Relaxed structures: amorphous Si63Y25Ta12 oxide

A learned potential made each cell by melting and quenching, and set its density. DFT then relaxed only the atoms.

A cell of the glass (O52Si17Ta3Y7), relaxed in r2SCAN:
79
Lattice="10.4675 0 0 0 10.4675 0 0 0 10.4675" pbc="T T T"
O 6.231 4.668 0.104
O 7.749 8.095 0.185
O 0.032 1.74 0.323
O 3.754 8.973 0.318
Si 10.46 3.373 0.403
Si 9.729 0.37 0.54
O 3.675 1.102 0.469
O 1.805 7.19 0.571
O 4.324 6.459 0.729
O 1.496 3.798 0.811
Si 3.37 10.229 1.28
O 9.297 3.794 1.446
Y 5.519 1.981 1.624
Ta 5.513 5.347 1.721
O 4.057 3.799 1.761
Si 7.847 7.855 1.806
O 1.929 10.059 1.962
Si 2.452 3.809 2.121
O 9.727 0.047 2.165
O 9.302 7.403 2.218
Y 0.795 8.083 2.184
O 6.743 6.74 2.272
O 7.435 9.272 2.538
O 4.539 10.422 2.48
O 7.554 1.479 2.634
O 6.586 3.898 2.623
O 2.14 5.278 2.829
Si 8.284 0.089 3.046
Ta 8.489 3.466 3.121
O 2.025 2.717 3.218
O 4.676 5.797 3.594
Y 0.941 0.777 3.766
O 9.857 2.366 3.771
Si 3.115 5.915 3.986
O 2.694 7.497 3.954
O 9.213 4.803 4.102
Si 4.662 10.171 4.12
O 0.813 9.046 4.359
O 5.457 1.064 4.543
O 8.828 10.465 4.541
O 5.33 8.834 4.561
O 3.085 10.13 4.637
Y 0.669 3.861 5.014
Si 2.256 8.726 4.975
Y 6.265 6.971 5.069
O 2.647 5.139 5.312
O 8.115 8.039 5.646
O 1.128 1.791 5.733
O 7.26 2.726 5.652
Si 6.172 1.514 5.972
O 6.898 5.252 6.08
Ta 8.579 9.628 6.359
O 7.067 0.275 6.538
O 2.477 8.322 6.517
Si 7.58 3.988 6.695
O 4.603 6.895 6.68
O 9.238 4.082 6.819
O 10.392 10.169 6.782
O 5.052 1.942 6.994
Si 0.831 1.016 7.152
O 1.22 4.224 7.334
Y 3.249 5.186 7.474
Si 3.839 8.104 7.46
O 4.574 9.41 7.911
O 2.138 0.762 8.006
O 10.277 2.004 7.979
Si 10.327 3.615 7.961
O 7.133 3.697 8.228
O 8.371 9.017 8.23
Y 4.144 0.921 8.659
O 4.478 4.06 8.696
O 3.275 7.21 8.804
Si 5.915 3.651 9.296
O 10.075 4.091 9.481
Si 8.546 9.199 9.779
O 5.842 2.179 9.968
O 10.157 9.389 10.332
O 8.211 0.262 10.388
Si 3.248 7.447 10.461

A cell of the glass (O52Si17Ta3Y7), relaxed in r2SCAN:
79
Lattice="10.4675 0 0 0 10.4675 0 0 0 10.4675" pbc="T T T"
O 2.818 1.874 0.341
O 5.048 3.332 0.333
O 9.876 5.994 0.374
O 4.245 8.714 0.433
Si 3.418 3.38 0.538
Ta 3.424 0.055 0.562
Ta 6.166 1.936 1.068
Si 9.101 0.293 1.37
O 5.029 6.486 1.386
O 7.477 0.374 1.607
O 7.268 4.916 1.595
O 7.306 7.587 1.7
Si 0.017 5.903 1.939
O 9.828 1.594 2.048
O 3.169 3.794 2.049
O 1.487 6.509 1.992
O 9.495 9.286 1.964
O 4.665 0.919 2.075
Si 6.489 6.186 2.133
O 2.62 9.891 2.107
O 10.314 4.292 2.166
Y 3.199 7.775 2.232
Si 8.558 8.124 2.629
O 6.5 2.483 2.95
O 9.493 6.808 2.878
Si 10.168 2.88 2.979
Y 3.2 2.222 3.488
Y 6.013 10.292 3.534
O 4.748 8.384 3.741
O 1.048 2.678 3.845
O 6.236 6.23 3.764
O 7.84 8.793 3.905
O 8.946 3.098 4.026
Si 7.47 2.469 4.27
O 7.543 0.915 4.686
Si 5.33 7.214 4.705
O 4.445 0.863 4.827
O 3.298 3.765 5.12
O 4.041 6.329 5.217
O 0.058 0.276 5.424
O 6.793 3.324 5.443
Y 8.749 9.682 5.729
Y 1.04 3.799 5.826
Si 3.907 4.923 6.045
O 6.072 7.919 5.979
O 10.293 5.436 6.062
Si 3.998 0.731 6.393
O 7.683 5.628 6.429
O 2.388 0.876 6.471
O 9.205 7.821 6.578
Si 0.774 0.837 6.732
Si 6.806 4.32 6.709
Si 9.137 6.262 6.775
O 5.254 4.763 6.883
O 4.374 9.672 6.881
O 0.346 2.34 7.119
O 7.003 10.155 7.144
O 2.687 5.002 7.194
Si 5.831 9.028 7.156
O 4.744 1.776 7.344
O 0.256 10.3 7.93
O 7.295 3.557 8.04
Y 6.507 1.494 8.41
O 9.256 6.004 8.462
O 5.858 8.457 8.656
Si 2.644 5.457 8.767
O 1.313 6.294 8.985
O 3.861 6.485 9.001
Si 10.322 6.74 9.45
Si 0.337 9.86 9.477
O 6.605 6.069 9.639
O 10.271 8.321 9.589
O 2.741 4.266 9.817
Ta 5.255 7.225 9.946
Y 8.021 4.557 10.049
O 1.879 9.981 9.957
O 5.335 0.732 10.189
O 9.699 0.262 10.316
O 7.553 2.388 10.357

A cell of the glass (O52Si17Ta3Y7), relaxed in r2SCAN:
79
Lattice="10.4675 0 0 0 10.4675 0 0 0 10.4675" pbc="T T T"
Y 9.778 7.579 0.076
Y 8.667 0.14 1.062
O 5.773 3.959 1.105
Si 5.105 0.752 1.155
Si 4.222 3.479 1.213
O 6.798 6.32 1.172
O 1.607 0.75 1.335
O 0.357 3.375 1.418
O 4.225 9.871 1.381
Ta 2.18 9.357 1.486
O 6.545 0.273 1.721
O 10 6.07 1.726
O 4.312 1.969 1.834
O 8.237 8.62 1.83
O 0.449 8.763 1.778
Si 6.829 4.854 1.942
O 8.284 4.125 1.962
Si 9.874 4.525 2.135
Si 0.827 1.966 2.166
Y 6.087 8.543 2.296
O 3.45 4.263 2.405
O 9.858 1.331 2.619
O 2.813 8.36 2.989
O 1.87 2.38 3.323
O 6.331 5.197 3.421
Y 9.428 7.856 3.583
O 10.319 4.374 3.747
Si 3.028 3.43 3.767
O 0.959 6.742 4.247
O 6.443 8.851 4.342
Si 2.213 7.868 4.448
O 8.889 9.808 4.523
O 4.235 2.829 4.593
O 8.313 6.301 4.629
O 2.341 4.573 4.751
Si 7.239 5.107 4.841
Si 0.822 5.171 4.785
Y 9.164 1.719 4.87
O 7.722 3.53 4.92
O 1.33 9.135 4.936
O 6.997 0.91 5.23
Si 7.405 9.799 5.23
O 3.334 7.256 5.341
O 0.684 1.197 5.477
Y 5.831 2.685 5.928
O 6.011 5.085 5.953
Si 1.259 10.324 6.081
O 0.391 5.075 6.324
O 2.819 0.002 6.618
Y 4.009 5.675 6.612
O 7.735 9.354 6.808
O 9.055 1.38 7.213
O 0.272 9.71 7.245
O 8.436 4.766 7.309
O 5.219 0.979 7.599
O 3.81 3.702 7.592
Si 3.672 0.368 7.929
Ta 9.015 10.214 7.958
Ta 10.277 4.738 8.166
O 6.712 2.891 8.316
O 3.586 6.87 8.329
O 1.334 3.669 8.641
Si 7.602 4.271 8.602
Si 6.259 1.396 8.845
O 2.873 1.503 8.758
Si 2.886 3.149 8.789
O 4.012 9.513 8.777
O 0.12 6.324 8.923
O 6.486 5.338 9.163
O 7.527 0.505 9.252
Si 3.821 8.016 9.378
O 8.931 4.034 9.527
O 7.854 7.558 9.572
O 9.677 9.739 9.784
Si 6.6 6.721 10.024
O 5.3 1.355 10.126
O 5.222 7.63 10.211
O 3.443 3.594 10.276
O 2.56 8.25 10.457

A cell of the glass (O53Si17Ta4Y6), relaxed in r2SCAN:
80
Lattice="10.4942 0 0 0 10.4942 0 0 0 10.4942" pbc="T T T"
O 2.498 3.232 0.079
Y 0.941 4.78 0.305
O 2.708 6.142 0.375
O 5.517 6.679 0.479
O 0.22 7.131 0.629
O 6.854 0.181 0.85
Si 9.144 2.431 0.815
O 2.201 9.407 0.952
Y 2.533 1.267 1.164
O 7.883 7.662 1.373
O 5.268 3.537 1.511
O 9.304 1.021 1.612
Si 6.296 7.467 1.724
Si 9.518 7.481 1.701
O 8.747 3.651 1.834
O 5.474 8.881 1.911
Si 5.892 10.432 2.09
O 9.941 8.965 2.252
O 4.765 1.068 2.399
O 0.711 4.101 2.49
Si 10.089 0.038 2.682
Si 4.696 2.739 2.75
O 9.496 6.139 2.665
O 1.014 0.783 2.834
O 3.102 2.788 2.93
Si 9.702 4.525 2.873
O 6.043 6.75 3.16
O 6.677 0.063 3.541
O 5.547 3.281 4.032
O 9.399 0.035 4.157
Y 1.413 2.541 4.367
O 9.53 4.004 4.413
Si 6.478 6.819 4.731
O 7.745 5.871 4.865
O 6.925 8.353 5.145
O 2.822 1.183 5.323
Ta 6.507 10.152 5.336
Si 5.732 3.216 5.621
Si 9.549 0.324 5.733
O 5.239 6.509 5.749
O 5.471 1.602 5.894
O 10.484 1.567 6.03
O 4.742 9.841 5.997
Ta 8.906 4.865 6.075
O 7.961 0.447 6.221
O 7.158 3.579 6.229
Si 4.008 0.81 6.251
O 1.599 3.712 6.272
O 0.059 5.821 6.334
O 4.613 4.098 6.426
O 10.025 9.51 6.6
O 2.802 6.034 6.738
Si 4.371 5.66 6.816
Si 1.429 5.161 6.983
O 7.824 5.893 7.388
O 9.288 3.624 7.509
O 3.771 1.168 7.804
Y 0.66 2.523 8.052
O 4.836 5.894 8.436
O 1.212 4.801 8.543
Ta 10.169 9.397 8.468
Y 7.358 3.794 8.606
O 0.585 0.479 8.827
O 6.264 0.714 8.767
Si 7.938 6.746 8.786
O 9.209 7.691 8.774
O 1.237 8.345 8.829
O 6.608 7.758 8.859
Si 4.807 1.466 9.044
O 5.25 3.048 9.035
Si 5.197 7.239 9.422
O 8.605 10.179 9.365
O 3.92 8.179 9.505
O 7.833 5.505 9.821
Si 7.414 0.583 9.899
O 7.917 2.157 10.196
O 4.148 0.886 10.343
O 10.326 2.876 10.324
Ta 2.159 7.945 10.407
Y 4.211 4.449 10.47

A cell of the glass (O52Si17Ta3Y7), relaxed in r2SCAN:
79
Lattice="10.4675 0 0 0 10.4675 0 0 0 10.4675" pbc="T T T"
Si 5.973 3.495 0.142
Y 7.69 0.535 0.324
O 0.709 4.785 0.256
O 3.19 6.46 0.295
Si 4.117 1.376 0.5
O 5.092 0.084 0.59
Y 7.869 7.42 0.643
O 6.92 2.498 1.058
O 5.397 4.605 1.085
O 10.113 6.83 1.189
O 0.917 0.085 1.341
O 7.018 9.309 1.575
Si 0.028 5.333 1.709
Si 5.45 9.564 1.942
O 3.836 1.915 1.99
Y 4.447 6.217 2.098
O 9.064 1.124 2.243
O 9.294 4.407 2.173
O 4.443 8.386 2.177
O 6.723 6.593 2.409
Si 10.384 0.272 2.644
O 1.306 5.41 2.733
Y 7.822 3.069 2.953
O 10.083 9.172 2.995
O 5.401 0.172 3.178
Si 4.598 1.549 3.422
O 0.768 0.924 3.847
O 5.676 2.637 3.937
Si 7.233 6.368 3.91
O 3.647 5.101 3.952
O 8.72 7.054 3.987
Si 2.057 4.864 4.098
O 1.589 3.325 4.291
O 7.189 4.794 4.294
Si 9.462 8.456 4.295
O 3.381 1.397 4.474
Si 1.809 1.785 4.751
O 8.426 9.533 4.89
O 6.185 7.111 4.962
O 1.411 5.723 5.341
O 0.109 8.132 5.437
Y 5.477 4.011 5.707
O 7.041 0.584 6.331
O 1.637 1.501 6.314
Si 7.973 9.764 6.416
Ta 0.403 6.674 6.619
Si 6.234 7.242 6.598
O 3.309 3.936 6.704
O 9.379 5.698 6.735
O 7.425 3.188 6.884
O 6.66 5.721 7.046
O 7.326 8.385 6.982
O 5.174 2.115 7.086
O 4.859 7.593 7.341
Si 6.749 1.781 7.41
O 9.246 10.072 7.369
Y 3.153 1.847 7.691
Si 2.818 4.772 7.981
O 1.704 5.981 8.005
Ta 8.085 4.823 8.169
O 0.089 7.93 8.238
O 9.726 3.839 8.673
O 4.144 5.334 8.662
Si 9.888 9.368 8.654
O 1.978 3.563 8.813
O 7.145 1.233 8.856
Ta 4.303 7.22 9.234
O 2.933 8.463 9.216
O 0.682 10.298 9.154
O 8.352 6.208 9.302
O 6.842 4.012 9.359
Si 0.517 3.613 9.619
O 8.912 9.234 9.939
O 4.751 2.515 10.011
O 2.756 1.022 10.091
Y 1.319 7.204 10.106
O 5.826 7.541 10.18
O 0.382 2.162 10.327
Si 1.162 0.749 10.38

A cell of the glass (O52Si17Ta3Y7), relaxed in r2SCAN:
79
Lattice="10.4675 0 0 0 10.4675 0 0 0 10.4675" pbc="T T T"
O 9.213 3.929 0.027
O 0.563 1.877 0.051
O 3.514 7.81 0.106
O 6.868 9.987 0.138
Si 9.531 2.395 0.24
O 5.911 5.218 0.173
O 2.898 0.016 0.355
Y 8.169 5.719 0.46
Si 2.414 8.951 0.506
Ta 2.416 1.826 0.794
O 9.519 7.624 0.856
O 3.672 5.223 1.27
O 1.63 3.602 1.729
Si 6.598 9.652 1.707
O 1.26 6.22 1.826
O 9.205 2.122 1.898
O 3.928 2.266 1.858
O 6.708 7.992 1.854
Y 5.496 4.002 2.097
Si 2.284 5.056 2.087
O 2.022 8.876 2.13
O 5.231 10.147 2.308
O 1.423 1.037 2.481
O 7.272 5.37 2.47
O 7.865 10.345 2.59
O 6.613 2.187 2.707
Y 0.015 7.538 2.808
Si 8.029 1.487 2.855
Si 1.717 10.093 3.224
Y 0.342 2.953 3.4
Ta 6.618 6.976 3.454
O 2.592 4.959 3.725
Y 4.704 1.134 3.764
O 5.019 5.93 3.798
O 10.03 4.947 3.946
O 0.422 9.439 3.955
O 8.516 7.03 4.168
O 8.701 1.861 4.308
O 4.645 3.428 4.252
O 2.816 10.406 4.377
O 6.264 8.456 4.467
Si 4.004 4.864 4.567
Si 9.01 5.639 4.968
O 0.55 1.96 5.335
O 7.68 4.753 5.366
O 6.034 0.629 5.698
Si 9.481 1.76 5.785
Y 7.524 9.396 5.943
O 3.802 5.299 6.109
Y 1.173 10.139 6.137
O 9.35 0.243 6.305
O 9.672 6.119 6.343
O 0.959 8.084 6.623
O 8.948 2.965 6.748
Si 7.618 3.94 6.806
O 7.304 7.599 6.9
O 6.43 2.871 7.037
Si 6.011 1.31 7.171
O 2.814 3.175 7.157
Si 2.862 4.771 7.339
O 1.45 5.506 7.277
Si 0.398 6.741 7.26
O 2.06 0.7 7.736
O 4.586 1.275 7.864
O 7.408 5.086 7.926
O 7.057 0.297 8.034
Si 3.077 1.854 8.087
Si 7.003 6.694 8.161
O 5.4 6.833 8.559
O 3.423 5.115 8.833
O 10.294 7.01 8.765
O 9.124 9.455 9.26
Si 7.897 0.03 9.464
O 7.753 7.16 9.474
O 3.081 2.431 9.611
O 8.462 1.473 9.9
Si 10.008 8.193 9.857
Ta 4.407 6.165 10.007
O 1.04 8.788 10.152
